Relaxed crystal structures

ZnGa2HfN4 (Pmn21), relaxed in r2SCAN:
{"group": "Pmn2_1", "cell": {"a": 6.508, "b": 5.775, "c": 5.267}, "sites": [["Ga", "4b", 0.2491, 0.3412, 0], ["Hf", "2a", 0, 0.837, -0.0031], ["Zn", "2a", 0, 0.172, 0.4998], ["N", "4b", 0.2508, 0.3439, 0.3707], ["N", "2a", 0, 0.8222, 0.3883], ["N", "2a", 0, 0.1797, 0.889]]}

ZnAl2HfN4 (Pmn21), relaxed in r2SCAN:
{"group": "Pmn2_1", "cell": {"a": 6.413, "b": 5.724, "c": 5.157}, "sites": [["Al", "4b", 0.2488, 0.3427, 0], ["Hf", "2a", 0, 0.8367, -0.0054], ["Zn", "2a", 0, 0.1726, 0.4995], ["N", "4b", 0.2513, 0.3509, 0.3666], ["N", "2a", 0, 0.8144, 0.3957], ["N", "2a", 0, 0.1868, 0.8982]]}

Zn3HfNbN5 (P21), relaxed in r2SCAN:
{"group": "P2_1", "cell": {"a": 5.857, "b": 5.282, "c": 8.844, "beta": 109.83}, "sites": [["Nb", "2a", 0.9318, 0, 0.6938], ["Hf", "2a", 0.5367, -0.0046, 0.8948], ["Zn", "2a", 0.1336, -0.0077, 0.1037], ["Zn", "2a", 0.7406, -0.0063, 0.3068], ["Zn", "2a", 0.3383, 0.0014, 0.4937], ["N", "2a", 0.9319, 0.3633, 0.6998], ["N", "2a", 0.5302, 0.3836, 0.9029], ["N", "2a", 0.1286, 0.3812, 0.1095], ["N", "2a", 0.7452, 0.3841, 0.3041], ["N", "2a", 0.3258, 0.3861, 0.4936]]}

Zn2HfSnN4 (Pc), relaxed in r2SCAN:
{"group": "Pn", "cell": {"a": 6.733, "b": 5.898, "c": 5.42, "beta": 90.03}, "sites": [["Hf", "2a", 0.125, 0.8396, 0], ["Sn", "2a", 0.3748, 0.3411, 0.0013], ["Zn", "2a", 0.6253, 0.8317, 0.0013], ["Zn", "2a", 0.8758, 0.3333, 0.001], ["N", "2a", 0.1243, 0.8322, 0.3792], ["N", "2a", 0.3769, 0.332, 0.3839], ["N", "2a", 0.6261, 0.8303, 0.3802], ["N", "2a", 0.8742, 0.3293, 0.3808]]}

Zn2HfSnN4 (P21), relaxed in r2SCAN:
{"group": "P2_1", "cell": {"a": 6.737, "b": 5.406, "c": 5.902, "beta": 89.73}, "sites": [["Hf", "2a", 0.1265, 0, 0.0909], ["Sn", "2a", 0.3768, 0.0008, 0.5906], ["Zn", "2a", 0.6266, 0.0028, 0.0826], ["Zn", "2a", 0.8771, 0.0008, 0.5837], ["N", "2a", 0.1198, 0.3804, 0.0793], ["N", "2a", 0.3724, 0.3848, 0.5838], ["N", "2a", 0.6236, 0.3832, 0.079], ["N", "2a", 0.8718, 0.3803, 0.5789]]}

Zn2HfSnN4 (Pc), relaxed in PBEsol:
{"group": "Pc", "cell": {"a": 5.418, "b": 6.701, "c": 5.865, "beta": 90.2}, "sites": [["Hf", "2a", 0, 0.8732, 0.09], ["Zn", "2a", 0, 0.372, 0.0826], ["Sn", "2a", 0.5029, 0.6222, 0.9081], ["Zn", "2a", 0.5025, 0.1218, 0.9147], ["N", "2a", 0.3796, 0.8727, 0.0804], ["N", "2a", 0.3765, 0.3704, 0.0763], ["N", "2a", 0.8847, 0.6231, 0.9168], ["N", "2a", 0.88, 0.1209, 0.9204]]}

Zn2HfTiN4 (Pc), relaxed in r2SCAN:
{"group": "Pn", "cell": {"a": 6.654, "b": 5.804, "c": 5.24, "beta": 90.16}, "sites": [["Hf", "2a", 0.125, 0.8382, 0], ["Ti", "2a", 0.3725, 0.3375, 0.0029], ["Zn", "2a", 0.6226, 0.8282, 0.0034], ["Zn", "2a", 0.8736, 0.3412, 0.0023], ["N", "2a", 0.1112, 0.8258, 0.3938], ["N", "2a", 0.3745, 0.3268, 0.3685], ["N", "2a", 0.6339, 0.8211, 0.3935], ["N", "2a", 0.8728, 0.3461, 0.3932]]}

Zn2HfTiN4 (Pm), relaxed in r2SCAN:
{"group": "Pm", "cell": {"a": 5.492, "b": 3.155, "c": 5.247, "beta": 89.71}, "sites": [["Hf", "1a", 0, 0, 0], ["Ti", "1b", 0.4951, 0.5, 0.9733], ["Zn", "1a", 0.6641, 0, 0.4375], ["Zn", "1b", 0.182, 0.5, 0.4377], ["N", "1a", 0.3423, 0, 0.2362], ["N", "1b", 0.8394, 0.5, 0.2456], ["N", "1a", 0.6575, 0, 0.8093], ["N", "1b", 0.1842, 0.5, 0.8039]]}

Zn2HfTiN4 (Pc), relaxed in r2SCAN:
{"group": "Pc", "cell": {"a": 5.247, "b": 6.353, "c": 5.458, "beta": 90.21}, "sites": [["Hf", "2a", 0, 0.1289, 0], ["Ti", "2a", 0.9768, 0.6198, 0.012], ["Zn", "2a", 0.441, 0.1322, 0.655], ["Zn", "2a", 0.438, 0.6205, 0.6693], ["N", "2a", 0.2475, 0.124, 0.3263], ["N", "2a", 0.2377, 0.6223, 0.3254], ["N", "2a", 0.8079, 0.1366, 0.6542], ["N", "2a", 0.8088, 0.6143, 0.6728]]}

Zn2HfTiN4 (Pmn21), relaxed in r2SCAN:
{"group": "Pmn2_1", "cell": {"a": 6.731, "b": 5.731, "c": 5.231}, "sites": [["Zn", "4b", 0.2505, 0.3289, 0], ["Hf", "2a", 0, 0.8301, -0.0036], ["Ti", "2a", 0, 0.18, 0.5003], ["N", "4b", 0.2402, 0.3325, 0.391], ["N", "2a", 0, 0.858, 0.3907], ["N", "2a", 0, 0.1661, 0.8671]]}
